Relaxed surfaces of Tl3Mg2F7 (I4/mmm)

Miller indices refer to the conventional cell with roughly a = 4.1 Å, c = 22.8 Å. A slab's termination, or an adsorbate's site, needn't be the most stable one. Unless it was free, the lattice is the bulk crystal's, which may come from another functional.

A (001) slab (7 F, 2 Mg and 3 Tl atoms), relaxed in r2SCAN:
12
Lattice="4.0355 0 0 0 4.0355 0 0 0 22.7892" pbc="T T F"
Tl 0 0 7.203
F 2.018 2.018 7.39
F 2.018 0 9.319
F 0 2.018 9.319
Mg 2.018 2.018 9.34
Tl 0 0 11.395
F 2.018 2.018 11.395
Mg 2.018 2.018 13.449
F 2.018 0 13.47
F 0 2.018 13.47
F 2.018 2.018 15.4
Tl 0 0 15.586

A (101) slab (42 F, 12 Mg and 18 Tl atoms), relaxed in r2SCAN with the first 26 atoms held:
72
Lattice="8.071 0 0 -2.0178 11.3787 0 0 0 26.3147" pbc="T T F"
Tl 2.018 5.819 11.172
Tl 6.053 5.819 11.172
F 0 7.907 11.548
F 4.036 7.907 11.548
Tl 2.018 9.948 11.915
Tl 6.053 9.948 11.915
F 2.018 0.609 12.283
F 6.053 0.609 12.283
Tl 0 2.697 12.659
Tl 4.036 2.697 12.659
F 0 5.632 13.188
F 4.036 5.632 13.188
F 2.018 7.549 13.533
F 6.053 7.549 13.533
Mg 0 7.571 13.537
Mg 4.036 7.571 13.537
F 0 9.59 13.901
F 4.036 9.59 13.901
Mg 2.018 0.23 14.265
Mg 6.053 0.23 14.265
F 0 0.251 14.269
F 4.036 0.251 14.269
F 2.018 2.169 14.614
F 6.053 2.169 14.614
Tl 2.018 5.104 15.143
Tl 6.053 5.104 15.143
Tl 2.007 6.786 7.4
F 0.163 8.71 7.664
F 3.874 8.706 7.664
Tl 6.052 10.311 7.717
Tl 2.02 10.622 7.788
F 1.979 1.31 8.36
F 6.092 1.325 8.367
Tl 0.005 3.021 8.613
Tl 4.035 3.111 8.708
F 0.205 6.345 9.267
F 3.836 6.335 9.27
F 6.053 8.306 9.545
Mg -0.01 8.274 9.569
Mg 4.046 8.27 9.567
F 2.019 8.377 9.609
F -0.042 10.305 9.899
F 4.079 10.307 9.896
F 4.037 0.911 10.242
Mg 2.01 0.891 10.282
Mg 6.062 0.895 10.286
F 0 0.998 10.313
F 2.075 2.862 10.57
F 5.998 2.875 10.587
F -0.024 7.155 15.512
F 4.059 7.16 15.512
Tl 2.025 9.267 15.904
Tl 6.046 9.266 15.912
F -0.003 11.189 16.206
F 4.039 11.197 16.203
Tl 0.081 1.995 16.883
Tl 3.95 1.988 16.892
F -0.178 5.072 17.516
F 4.211 5.081 17.518
F 2.018 6.886 17.519
Mg 0.01 6.999 17.46
Mg 4.026 7.012 17.463
F 6.053 6.988 17.713
F 0.035 8.873 18.012
F 4.002 8.898 17.991
Mg 0 10.83 18.13
Mg 4.034 10.884 18.119
F 6.044 10.834 18.241
F 2.025 10.869 18.235
F 2.006 1.323 18.483
F 6.062 1.414 18.491
Tl 6.049 4.293 18.998

A (211) slab (84 F, 24 Mg and 36 Tl atoms), relaxed in r2SCAN:
144
Lattice="11.5563 0 0 -4.2277 17.5452 0 0 0 25.1934" pbc="T T F"
F 1.716 6.184 7.147
Tl 8.77 11.283 7.063
Tl 0.213 0.387 7.156
F -0.185 14.909 7.18
F 8.513 4.085 7.48
Tl 3.594 16.537 7.532
F 6.751 12.711 7.562
Tl 5.496 7.859 7.768
F -3.383 15.059 7.795
F 1.708 2.293 8.014
F -1.441 6.279 7.965
F 4.512 14.316 7.991
F 9.43 1.236 8.171
Mg 0.357 6.807 8.208
F -0.457 11.419 8.21
Mg -1.584 15.412 8.242
F 6.331 5.57 8.305
F 7.036 9.947 8.271
Mg 6.4 14.417 8.339
Tl 3.146 4.459 8.436
Mg 8.266 5.74 8.393
Tl 1.176 13.197 8.56
Tl -0.755 3.503 8.679
F -1.776 17.228 8.776
Tl 7.092 2.634 8.882
F 0.309 8.566 8.864
F 6.002 16.307 8.862
Tl 5.048 11.479 8.992
F 7.903 7.523 9.087
Mg 2.103 1.456 9.744
F 0.113 0.931 9.777
F 4.012 1.87 9.814
F 0.928 5.825 9.762
Mg -0.158 10.3 9.771
F -1.064 14.525 9.83
F -2.101 9.794 9.924
F 1.804 10.696 9.884
F 3.603 17.333 9.895
Mg 9.701 0.431 9.952
Mg 7.542 9.255 10.044
F 8.508 4.843 10.101
F 5.616 8.617 10.138
F 6.391 13.66 10.12
F 1.709 3.217 10.64
Tl 2.611 8.301 10.56
Tl 0.62 17.025 10.595
F 9.238 2.212 10.809
Tl -1.441 7.179 10.89
F 7.021 10.979 10.938
F -0.364 11.966 10.901
Tl -3.475 15.867 10.886
Tl 3.95 14.808 11.119
Tl 6.057 6.07 11.191
F 3.199 5.439 11.415
F 2.363 0.536 11.522
Mg 1.292 4.96 11.526
F -0.685 4.462 11.647
F 0.177 9.335 11.585
Mg -0.815 13.723 11.625
F 1.103 14.25 11.625
F 5.752 17.061 11.688
Mg 8.912 3.96 11.822
F 7.825 8.359 11.844
Mg 6.79 12.739 11.835
F -2.802 13.255 11.774
F 7.008 3.517 12.079
F 4.856 12.359 12.092
Tl 4.09 2.896 12.246
Tl 1.934 11.642 12.275
F 0.909 6.733 12.444
F -1.219 15.503 12.463
Tl 0.025 1.841 12.6
Tl -2.139 10.645 12.593
F 8.533 5.752 12.75
F 6.434 14.527 12.731
Tl 7.509 0.844 12.918
Tl 5.353 9.59 12.947
F 4.586 0.126 13.101
F 2.435 8.968 13.115
F 1.618 4.126 13.349
Mg 0.53 8.525 13.372
F -3.539 16.775 13.42
Mg -1.576 17.291 13.358
F -1.428 8.024 13.547
F -0.538 12.969 13.506
F 9.265 3.15 13.608
F 4.112 15.781 13.568
Mg 6.03 16.308 13.568
Mg 8.15 7.525 13.668
F 7.08 11.949 13.671
F 6.244 7.047 13.778
Tl 3.385 6.416 14.002
Tl 1.265 15.223 14.075
F 9.806 0.519 14.292
F 2.421 1.506 14.256
Tl -0.673 5.306 14.303
Tl -2.866 14.164 14.307
F 0.205 10.273 14.384
Tl 6.831 4.184 14.634
F 7.733 9.268 14.554
Tl 4.595 13.006 14.598
Mg 1.901 3.231 15.149
F 3.827 3.868 15.056
F 0.935 7.643 15.092
F -1.176 16.371 15.073
Mg -0.259 12.055 15.242
F 7.638 1.789 15.31
F -0.013 2.692 15.269
F 1.612 12.698 15.298
Mg 9.6 2.185 15.422
F 8.514 6.66 15.431
F 5.43 10.616 15.379
Mg 7.34 11.029 15.45
F -2.227 11.555 15.417
F 6.279 15.506 15.364
F 1.54 4.963 16.107
Tl 4.395 1.006 16.202
F 9.133 3.919 16.329
Tl 2.351 9.851 16.311
F -0.787 13.723 16.332
F 6.991 12.803 16.418
Tl -1.359 8.982 16.515
Tl 4.039 16.833 16.633
Mg 1.177 6.746 16.8
Tl 6.296 8.026 16.758
F 2.407 2.538 16.922
F 3.111 6.916 16.889
Mg -1.185 15.613 16.855
F 9.899 1.066 16.983
Mg 9.086 5.678 16.985
F 0.013 11.249 17.023
Mg 6.798 14.619 16.951
F -0.673 6.206 17.229
F 7.735 10.192 17.179
F 0.703 15.714 17.202
Tl 3.947 4.626 17.425
F -2.959 14.972 17.398
F -1.536 17.319 17.631
F 0.929 8.4 17.713
Tl 1.62 13.493 17.661
F 7.727 6.301 18.047
Tl -2.326 12.099 18.038
F 5.4 15.122 18.013
Tl 0.673 1.203 18.13

A (310) slab (63 F, 18 Mg and 27 Tl atoms), relaxed in r2SCAN:
108
Lattice="12.7614 0 0 6.3807 11.1984 0 0 0 25.8853" pbc="T T F"
F 3.502 2.753 7.101
F 10.524 2.034 7.327
F 10.572 8.909 7.305
Tl 8.903 0.202 7.666
F 8.775 10.968 7.685
Tl 9.083 4.049 7.836
Mg 2.352 1.627 7.982
Tl 15.213 7.129 8.105
Mg 8.812 9.02 8.05
F 8.82 7.075 8.246
F 13.344 2.089 8.415
F 7.152 2.049 8.453
F 6.925 9.054 8.537
Tl 11.658 10.874 8.519
F 13.443 9.012 8.572
Tl 5.129 3.778 8.752
Tl 11.395 7.096 8.89
Mg 11.458 1.972 9.029
F 4.809 7.289 9.038
F 17.803 11.113 9.022
F 11.302 3.954 9.227
Mg 17.909 9.168 9.311
F 15.937 9.238 9.638
F 3.181 1.92 9.705
F 9.554 1.9 9.795
F 9.573 9.224 9.832
F 7.761 3.996 10.324
Tl 13.896 4.14 10.326
Mg 7.643 2.013 10.367
Tl 7.568 6.798 10.379
F 14.263 7.172 10.439
Mg 14.053 9.169 10.43
F 14.002 11.179 10.362
Tl 7.636 11.108 10.483
F 12.144 1.977 10.946
F 5.734 2.091 10.966
F 12.146 9.093 11.038
F 5.719 9.064 11.161
Mg 3.835 2.006 11.606
F 3.781 3.983 11.577
Tl 10.191 4.245 11.642
F 10.203 7.167 11.568
Tl 10.169 0.026 11.68
Mg 10.228 9.134 11.679
F 10.223 11.176 11.679
Tl 16.608 6.921 11.798
F 1.904 2.032 12.204
F 8.25 2.089 12.306
F 14.694 9.122 12.339
F 8.29 9.118 12.369
F 12.82 4.023 12.659
Mg 12.754 2.058 12.844
F 0 0 12.943
Tl 6.381 0 12.943
Tl 6.385 4.123 12.903
Tl 12.758 7.075 12.982
Mg 6.388 9.14 13.041
F 6.322 7.176 13.226
F 4.448 2.076 13.546
F 10.852 2.081 13.516
F 10.892 9.109 13.579
F 17.239 9.166 13.681
Tl 2.534 4.277 14.087
F 8.919 0.022 14.206
Mg 8.914 2.065 14.206
Tl 8.951 6.954 14.243
Tl 8.974 11.172 14.205
F 8.939 4.032 14.317
F 15.362 7.215 14.308
Mg 15.308 9.193 14.279
F 13.423 2.135 14.724
F 6.996 2.105 14.848
F 13.408 9.107 14.92
F 6.998 9.222 14.94
Tl 11.506 0.09 15.402
F 4.879 4.026 15.446
F 5.141 0.02 15.523
Mg 5.089 2.03 15.455
Tl 11.574 4.401 15.506
Mg 11.499 9.186 15.518
Tl 5.246 7.058 15.559
F 11.381 7.202 15.561
F 9.569 1.974 16.054
F 9.588 9.299 16.09
F 3.205 1.96 16.247
F 15.961 9.278 16.18
Mg 1.233 2.031 16.574
F 7.84 7.244 16.658
F 14.333 3.909 16.848
F 1.339 0.085 16.864
Mg 7.684 9.227 16.857
Tl 7.747 4.103 16.995
Tl 14.014 7.42 17.134
F 12.217 2.144 17.349
F 5.699 2.186 17.314
Tl 7.484 0.325 17.366
F 11.99 9.149 17.432
F 5.798 9.11 17.47
F 10.322 4.124 17.639
Mg 10.33 2.179 17.835
Tl 3.929 4.07 17.78
Mg 16.79 9.571 17.903
Tl 10.059 7.149 18.05
F 10.367 0.231 18.2
Tl 10.239 10.997 18.219
F 8.57 2.289 18.58
F 8.618 9.164 18.559
F 15.64 8.446 18.785

A (312) slab (63 F, 18 Mg and 27 Tl atoms), relaxed in r2SCAN with the first 36 atoms held:
108
Lattice="11.5563 0 0 -2.8184 12.4463 0 0 0 25.4933" pbc="T T F"
Tl 5.378 5.143 11.004
F 4.136 11.404 11.023
F 0.952 2.178 11.08
F -0.457 8.401 11.08
Mg 6.046 11.837 11.247
Tl 9.442 6.064 11.479
F 8.033 12.287 11.479
Mg 1.283 0.291 11.711
F 3.192 0.723 11.934
F 7.786 3.726 11.878
F 6.376 9.949 11.878
Tl 1.951 6.984 11.954
Tl 6.082 1.377 12.272
F 0.248 4.636 12.347
F 4.841 7.638 12.291
F -1.162 10.859 12.347
Mg 6.75 8.071 12.514
Tl 10.147 2.298 12.747
F 8.738 8.521 12.747
Mg -0.831 8.971 12.979
F 7.081 6.183 13.146
F 5.672 12.406 13.146
Tl 2.655 3.218 13.222
F 1.078 9.403 13.202
Tl 3.968 10.058 13.54
F 0.952 0.87 13.615
F 5.546 3.873 13.559
F -0.457 7.093 13.615
Mg 7.455 4.305 13.782
F 9.442 4.755 14.015
Tl 8.033 10.978 14.015
Mg -0.126 5.205 14.247
F 7.786 2.417 14.414
F 6.376 8.64 14.414
F 1.783 5.638 14.47
Tl 0.542 11.899 14.49
F 5.896 11.467 6.687
F 1.762 0.855 7.384
Tl 6.267 3.909 7.435
F 0.36 6.935 7.449
Tl 10.393 4.973 7.542
F 8.939 11.045 7.583
Mg 7.127 10.548 7.685
F 7.106 8.69 7.99
F 8.389 2.571 8.1
Mg -0.753 11.534 8.066
Tl 7.101 0.234 8.201
Tl 2.504 5.914 8.199
F 5.823 6.246 8.333
F 1.104 12.012 8.374
Tl 11.036 1.374 8.465
F 0.862 3.635 8.569
F -0.402 9.694 8.597
Mg 7.523 6.981 8.835
F 9.458 7.322 8.843
Tl 3.218 1.994 9.091
Mg -0.098 7.828 9.125
F 7.974 5.054 9.208
F 6.42 11.181 9.373
F 1.862 8.061 9.499
F 6.255 2.92 9.721
F 0.134 5.931 9.881
Tl 4.615 8.898 9.895
F -1.237 12.146 9.864
Mg 8.225 3.139 9.98
F 10.166 3.583 10.183
Tl 8.877 9.833 10.287
Mg 0.578 4.06 10.473
F 8.471 1.246 10.584
F 7.056 7.514 10.631
Tl 1.363 10.776 10.619
F 2.47 4.604 10.664
F 3.449 12.437 14.83
F 0.267 3.35 14.909
Tl 4.557 6.266 14.875
F -1.136 9.528 14.863
Mg 8.16 0.536 15.021
Tl 8.599 7.209 15.206
F 10.128 1.012 15.31
Mg 0.513 1.457 15.513
F 7.156 4.895 15.629
Tl 1.304 8.144 15.598
F 5.785 11.111 15.613
F 2.483 1.676 15.772
F 4.057 8.981 15.994
F -0.501 5.861 16.12
F -2.054 11.988 16.286
Tl 5.52 2.602 16.402
Mg 6.018 9.214 16.368
F 8.017 9.72 16.65
Mg -1.604 10.061 16.658
F 7.876 0.961 16.925
F 6.321 7.348 16.897
Tl 9.258 3.222 17.028
F 4.815 5.03 17.119
F 0.096 10.796 17.16
Tl 1.637 4.361 17.293
Tl 3.416 11.128 17.294
F 0.349 2.025 17.393
Mg 6.672 5.508 17.428
F -1.186 8.352 17.503
Mg -1.207 6.494 17.808
F 8.537 5.996 17.911
F 5.559 10.107 18.045
Tl 7.083 12.069 17.951
Tl 2.47 0.687 18.059
F 6.976 3.74 18.109
F 0.023 5.575 18.806

A (101) slab (42 F, 12 Mg and 18 Tl atoms), relaxed in r2SCAN with the first 26 atoms held:
72
Lattice="8.071 0 0 -2.0178 11.3787 0 0 0 26.3147" pbc="T T F"
Tl 2.018 10.663 11.172
Tl 6.053 10.663 11.172
F 2.018 1.325 11.539
F 6.053 1.325 11.539
Tl 0 3.413 11.915
Tl 4.036 3.413 11.915
F 0 6.348 12.444
F 4.036 6.348 12.444
Mg 0 8.287 12.794
F 2.018 8.265 12.79
Mg 4.036 8.287 12.794
F 6.053 8.265 12.79
F 0 10.305 13.157
F 4.036 10.305 13.157
Mg 2.018 0.945 13.521
Mg 6.053 0.945 13.521
F 0 0.967 13.525
F 4.036 0.967 13.525
F 2.018 2.884 13.87
F 6.053 2.884 13.87
Tl 2.018 5.819 14.399
Tl 6.053 5.819 14.399
F 0 7.907 14.775
F 4.036 7.907 14.775
Tl 2.018 9.948 15.143
Tl 6.053 9.948 15.143
Tl 0 0.255 7.131
F 1.838 2.039 7.602
F 6.233 2.043 7.603
Tl 4.034 3.623 7.783
Tl 0 3.971 8.031
F -0.012 7.131 8.582
F 4.048 7.138 8.583
F 6.053 9.121 8.677
F 2.018 9.065 8.801
Mg 4.022 9.012 8.947
Mg 0.013 9.006 8.951
F 4.094 10.997 9.049
F -0.059 10.994 9.051
F -0.001 1.61 9.543
Mg 2.03 1.585 9.522
Mg 6.04 1.587 9.522
F 4.036 1.676 9.484
F 2.024 3.565 9.797
F 6.049 3.568 9.798
Tl 2.039 6.503 10.222
Tl 6.032 6.491 10.235
F -0.012 8.704 10.859
F 4.047 8.7 10.858
F 2.03 0.528 15.455
F 6.042 0.531 15.457
Tl -0.021 2.729 16.092
Tl 4.057 2.741 16.08
F -0.006 5.667 16.518
F 4.039 5.664 16.516
Mg -0.012 7.647 16.793
F 2.018 7.622 16.772
Mg 4.049 7.645 16.793
F 6.053 7.556 16.831
F 0.059 9.616 17.263
F 3.977 9.614 17.265
Mg 2.005 0.226 17.364
Mg 6.067 0.22 17.367
F 0 0.167 17.514
F 4.036 0.111 17.637
F 2.03 2.1 17.732
F 6.041 2.094 17.731
Tl 2.018 5.261 18.283
Tl 6.055 5.609 18.532
F 0.18 7.193 18.713
F 3.856 7.189 18.712
Tl 2.018 8.977 19.184

A (100) slab (42 F, 12 Mg and 18 Tl atoms), relaxed in r2SCAN with the first 24 atoms held:
72
Lattice="4.0355 0 0 0 22.3968 0 0 0 24.4888" pbc="T T F"
Tl 0 0 11.236
F 2.018 2.073 11.236
Tl 0 4.195 11.236
F 0 7.177 11.236
Mg 0 9.147 11.236
F 2.018 9.125 11.236
F 0 11.198 11.236
Mg 0 13.249 11.236
F 2.018 13.272 11.236
F 0 15.22 11.236
Tl 0 18.202 11.236
F 2.018 20.324 11.236
F 2.018 0 13.253
F 0 2.073 13.253
Mg 2.018 2.051 13.253
F 2.018 4.021 13.253
Tl 2.018 7.004 13.253
F 0 9.125 13.253
Tl 2.018 11.198 13.253
F 0 13.272 13.253
Tl 2.018 15.393 13.253
F 2.018 18.375 13.253
F 0 20.324 13.253
Mg 2.018 20.346 13.253
Tl 0 0 7.035
F 0 11.198 7.058
F 2.018 2.009 7.231
F 0 7.31 7.223
F 2.018 9.216 7.169
F 2.018 13.18 7.169
F 0 15.087 7.223
F 2.018 20.387 7.231
Tl 0 3.971 7.268
Mg 0 9.237 7.285
Mg 0 13.159 7.285
Tl 0 18.426 7.268
Tl 2.018 7.042 8.948
Tl 2.018 15.355 8.948
F 2.018 3.978 9.084
F 2.018 18.419 9.084
F 2.018 0 9.157
F 0 2.026 9.159
Mg 2.018 2.006 9.212
F 0 9.194 9.244
Tl 2.018 11.198 9.18
F 0 13.203 9.244
F 0 20.371 9.159
Mg 2.018 20.391 9.212
F 2.018 2.005 15.245
F 2.018 20.392 15.245
Tl 0 0 15.309
Mg 0 9.192 15.277
F 2.018 9.173 15.33
F 0 11.198 15.332
Mg 0 13.205 15.277
F 2.018 13.224 15.33
F 0 7.221 15.405
F 0 15.176 15.405
Tl 0 4.157 15.541
Tl 0 18.24 15.541
Mg 2.018 1.961 17.204
Tl 2.018 7.228 17.221
Tl 2.018 15.169 17.221
Mg 2.018 20.436 17.204
F 0 1.982 17.319
F 2.018 3.889 17.266
F 0 9.189 17.258
F 0 13.208 17.258
F 2.018 18.508 17.266
F 0 20.415 17.319
F 2.018 0 17.43
Tl 2.018 11.198 17.453
